Relaxed structures: F-43m ZnSe(110) on Pnma SrZnO2(001)

4 cells of ZnSe(110) on 5 of SrZnO2(001), with [001] along [100]; the film is strained by +4.4% and +2.6% in the plane and −1.9% along its normal. The learned potential PET-MAD placed the film on the substrate, for up to three pairs of terminations. DFT then relaxed up to 6 Å on each side of the interface, with the rest of the substrate held and the rest of the film rigid, and the same atoms of each slab alone.

The interface (80 O, 40 Se, 40 Sr and 80 Zn atoms), relaxed in r2SCAN+rVV10:
240
Lattice="0 5.7911 0 -16.6646 0 0 0 0 53.76" pbc="T T F"
O -14.164 4.408 6.54
O -10.831 4.408 6.54
O -7.499 4.408 6.54
O -4.166 4.408 6.54
O -0.833 4.408 6.54
Zn -15.831 3.937 7.238
Zn -12.498 3.937 7.238
Zn -9.165 3.937 7.238
Zn -5.832 3.937 7.238
Zn -2.499 3.937 7.238
Sr -14.165 0.884 7.493
Sr -10.832 0.884 7.493
Sr -7.499 0.884 7.493
Sr -4.166 0.884 7.493
Sr -0.833 0.884 7.493
O -15.832 2.442 8.539
O -12.499 2.442 8.539
O -9.166 2.442 8.539
O -5.834 2.442 8.539
O -2.501 2.442 8.539
O -15.833 5.423 8.863
O -12.5 5.423 8.863
O -9.167 5.423 8.863
O -5.834 5.423 8.863
O -2.501 5.423 8.863
Sr -14.165 3.903 9.977
Sr -10.832 3.903 9.977
Sr -7.499 3.903 9.977
Sr -4.166 3.903 9.977
Sr -0.833 3.903 9.977
Zn -15.83 1.105 10.1
Zn -12.497 1.105 10.1
Zn -9.165 1.105 10.1
Zn -5.832 1.105 10.1
Zn -2.499 1.105 10.1
O -14.164 1.493 11.077
O -10.831 1.493 11.077
O -7.498 1.493 11.077
O -4.165 1.493 11.077
O -0.832 1.493 11.077
O -15.831 4.286 11.964
O -12.498 4.286 11.964
O -9.165 4.286 11.964
O -5.833 4.286 11.964
O -2.5 4.286 11.964
Sr -15.831 1.783 12.996
Sr -12.498 1.783 12.996
Sr -9.165 1.783 12.996
Sr -5.833 1.783 12.996
Sr -2.5 1.783 12.996
Zn -14.165 4.606 12.981
Zn -10.832 4.606 12.981
Zn -7.499 4.606 12.981
Zn -4.166 4.606 12.981
Zn -0.833 4.606 12.981
O -14.165 0.29 14.251
O -10.832 0.29 14.251
O -7.499 0.29 14.251
O -4.166 0.29 14.251
O -0.833 0.29 14.251
O -14.165 3.185 14.423
O -10.832 3.185 14.423
O -7.499 3.185 14.423
O -4.166 3.185 14.423
O -0.833 3.185 14.423
Zn -14.165 1.711 15.693
Zn -10.832 1.711 15.693
Zn -7.499 1.711 15.693
Zn -4.166 1.711 15.693
Zn -0.833 1.711 15.693
Sr -15.831 4.679 15.678
Sr -12.498 4.679 15.678
Sr -9.165 4.679 15.678
Sr -5.833 4.679 15.678
Sr -2.5 4.679 15.678
O -15.831 1.391 16.71
O -12.498 1.391 16.71
O -9.165 1.391 16.71
O -5.833 1.391 16.71
O -2.5 1.391 16.71
O -14.165 4.4 17.623
O -10.832 4.4 17.623
O -7.499 4.4 17.623
O -4.166 4.4 17.623
O -0.833 4.4 17.623
Zn -15.831 4.08 18.64
Zn -12.498 4.08 18.64
Zn -9.165 4.08 18.64
Zn -5.833 4.08 18.64
Zn -2.5 4.08 18.64
Sr -14.165 1.112 18.655
Sr -10.832 1.112 18.655
Sr -7.499 1.112 18.655
Sr -4.166 1.112 18.655
Sr -0.833 1.112 18.655
O -15.831 2.606 19.91
O -12.498 2.606 19.91
O -9.165 2.606 19.91
O -5.833 2.606 19.91
O -2.5 2.606 19.91
O -15.831 5.501 20.082
O -12.498 5.501 20.082
O -9.165 5.501 20.082
O -5.833 5.501 20.082
O -2.5 5.501 20.082
Sr -14.165 4.008 21.337
Sr -10.832 4.008 21.337
Sr -7.499 4.008 21.337
Sr -4.166 4.008 21.337
Sr -0.833 4.008 21.337
Zn -15.831 1.185 21.352
Zn -12.498 1.185 21.352
Zn -9.165 1.185 21.352
Zn -5.833 1.185 21.352
Zn -2.5 1.185 21.352
O -14.165 1.505 22.369
O -10.832 1.505 22.369
O -7.499 1.505 22.369
O -4.166 1.505 22.369
O -0.833 1.505 22.369
O -15.868 4.295 23.246
O -12.499 4.289 23.233
O -9.13 4.295 23.246
O -5.824 4.303 23.32
O -2.51 4.303 23.32
Zn -14.188 4.664 24.19
Zn -10.81 4.664 24.189
Sr -12.5 1.841 24.255
Sr -15.85 1.866 24.296
Sr -9.149 1.866 24.296
Zn -7.492 4.681 24.302
Zn -4.167 4.674 24.344
Zn -0.842 4.681 24.302
Sr -5.834 1.862 24.382
Sr -2.501 1.861 24.381
O -14.203 0.351 25.397
O -10.796 0.351 25.396
O -7.528 0.363 25.582
O -4.168 0.355 25.628
O -0.807 0.363 25.582
O -14.19 3.277 25.688
O -10.809 3.277 25.688
O -7.523 3.297 25.805
O -4.168 3.293 25.838
O -0.812 3.297 25.805
Sr -12.5 4.763 26.764
Zn -14.051 1.766 26.904
Zn -10.947 1.766 26.902
Sr -15.763 4.835 26.89
Sr -9.236 4.834 26.889
Sr -5.878 4.804 27.041
Sr -2.457 4.804 27.042
Zn -7.638 1.817 27.094
Zn -4.168 1.803 27.123
Zn -0.697 1.817 27.095
O -12.499 1.111 27.692
O -15.655 1.367 27.899
O -9.345 1.366 27.899
O -5.913 1.429 27.909
O -2.422 1.429 27.909
Se -12.504 3.486 29.524
Se -8.102 3.808 29.543
Se -0.237 3.808 29.542
Se -4.169 3.857 29.547
Zn -14.932 2.225 29.554
Zn -10.068 2.223 29.554
Zn -6.103 2.296 29.662
Zn -2.235 2.296 29.662
Zn -12.504 5.121 31.288
Se -14.61 0.762 31.452
Se -10.397 0.762 31.452
Zn -8.303 5.231 31.523
Zn -0.037 5.231 31.523
Se -6.228 0.822 31.553
Se -2.113 0.822 31.554
Zn -4.17 5.249 31.565
Zn -14.549 2.302 33.404
Zn -10.457 2.302 33.404
Se -16.654 3.7 33.441
Se -12.503 3.734 33.394
Se -8.352 3.7 33.441
Zn -6.266 2.353 33.471
Zn -2.075 2.353 33.471
Se -4.171 3.705 33.457
Se -14.586 0.819 35.382
Se -10.42 0.819 35.382
Se -6.254 0.819 35.382
Se -2.088 0.819 35.382
Zn -12.503 5.21 35.382
Zn -8.337 5.21 35.382
Zn -4.171 5.21 35.382
Zn -0.005 5.21 35.382
Zn -14.586 2.314 37.34
Zn -10.42 2.314 37.34
Zn -6.254 2.314 37.34
Zn -2.088 2.314 37.34
Se -12.503 3.714 37.339
Se -8.337 3.714 37.339
Se -4.171 3.714 37.339
Se -0.005 3.714 37.339
Se -14.586 0.819 39.297
Se -10.42 0.819 39.297
Se -6.254 0.819 39.297
Se -2.088 0.819 39.297
Zn -12.503 5.21 39.297
Zn -8.337 5.21 39.297
Zn -4.171 5.21 39.297
Zn -0.005 5.21 39.297
Zn -14.586 2.314 41.255
Zn -10.42 2.314 41.255
Zn -6.254 2.314 41.255
Zn -2.088 2.314 41.255
Se -12.503 3.714 41.254
Se -8.337 3.714 41.254
Se -4.171 3.714 41.254
Se -0.005 3.714 41.254
Se -14.586 0.834 43.222
Se -10.419 0.834 43.222
Se -6.253 0.834 43.222
Se -2.087 0.834 43.222
Zn -12.501 5.219 43.191
Zn -8.335 5.219 43.191
Zn -4.169 5.219 43.191
Zn -0.003 5.219 43.191
Zn -14.584 2.32 45.227
Zn -10.418 2.32 45.227
Zn -6.252 2.32 45.227
Zn -2.086 2.32 45.227
Se -12.503 3.716 45.168
Se -8.337 3.716 45.168
Se -4.171 3.716 45.168
Se -0.005 3.716 45.168
Zn -12.505 5.636 46.631
Zn -8.339 5.636 46.631
Zn -4.173 5.636 46.631
Zn -0.007 5.636 46.631
Se -14.587 0.919 47.222
Se -10.42 0.919 47.222
Se -6.254 0.919 47.222
Se -2.088 0.919 47.222

The strained slab of F-43m ZnSe(110) alone (40 Se and 40 Zn atoms), relaxed in r2SCAN+rVV10:
80
Lattice="0 5.7911 0 -16.6646 0 0 0 0 32" pbc="T T F"
Se -12.505 3.817 7.097
Se -8.34 3.817 7.097
Se -4.171 3.817 7.098
Se -0.006 3.818 7.098
Zn -14.589 2.745 7.689
Zn -10.424 2.744 7.69
Zn -6.257 2.747 7.689
Zn -2.091 2.745 7.689
Zn -12.503 5.219 9.092
Zn -8.336 5.221 9.092
Zn -4.17 5.22 9.092
Zn -0.004 5.221 9.092
Se -14.589 0.823 9.152
Se -10.422 0.823 9.153
Se -6.255 0.824 9.153
Se -2.089 0.825 9.152
Zn -14.586 2.329 11.127
Zn -10.419 2.329 11.127
Zn -6.254 2.33 11.128
Zn -2.087 2.329 11.127
Se -12.504 3.735 11.098
Se -8.338 3.736 11.097
Se -4.171 3.735 11.097
Se -0.005 3.736 11.097
Se -14.588 0.822 13.063
Se -10.422 0.822 13.063
Se -6.256 0.822 13.063
Se -2.09 0.822 13.063
Zn -12.505 5.213 13.064
Zn -8.339 5.213 13.064
Zn -4.173 5.213 13.064
Zn -0.006 5.213 13.064
Zn -14.588 2.317 15.021
Zn -10.422 2.317 15.021
Zn -6.255 2.317 15.021
Zn -2.089 2.317 15.021
Se -12.505 3.717 15.021
Se -8.339 3.717 15.021
Se -4.173 3.717 15.021
Se -0.006 3.717 15.021
Se -14.588 0.822 16.978
Se -10.422 0.822 16.978
Se -6.256 0.822 16.978
Se -2.09 0.822 16.978
Zn -12.505 5.213 16.979
Zn -8.339 5.213 16.979
Zn -4.173 5.213 16.979
Zn -0.006 5.213 16.979
Zn -14.588 2.317 18.936
Zn -10.422 2.317 18.936
Zn -6.255 2.317 18.936
Zn -2.089 2.317 18.936
Se -12.505 3.717 18.936
Se -8.339 3.717 18.936
Se -4.173 3.717 18.936
Se -0.006 3.717 18.936
Se -14.587 0.838 20.903
Se -10.421 0.838 20.903
Se -6.255 0.838 20.903
Se -2.089 0.838 20.903
Zn -12.503 5.222 20.872
Zn -8.337 5.222 20.872
Zn -4.17 5.222 20.872
Zn -0.004 5.222 20.872
Se -12.505 3.719 22.849
Se -8.339 3.719 22.849
Se -4.172 3.719 22.849
Se -0.006 3.719 22.849
Zn -14.586 2.323 22.908
Zn -10.42 2.323 22.908
Zn -6.253 2.323 22.908
Zn -2.087 2.323 22.908
Zn -12.507 5.639 24.312
Zn -8.34 5.639 24.312
Zn -4.174 5.639 24.312
Zn -0.008 5.639 24.312
Se -14.588 0.922 24.903
Se -10.422 0.922 24.903
Se -6.256 0.922 24.903
Se -2.09 0.922 24.903
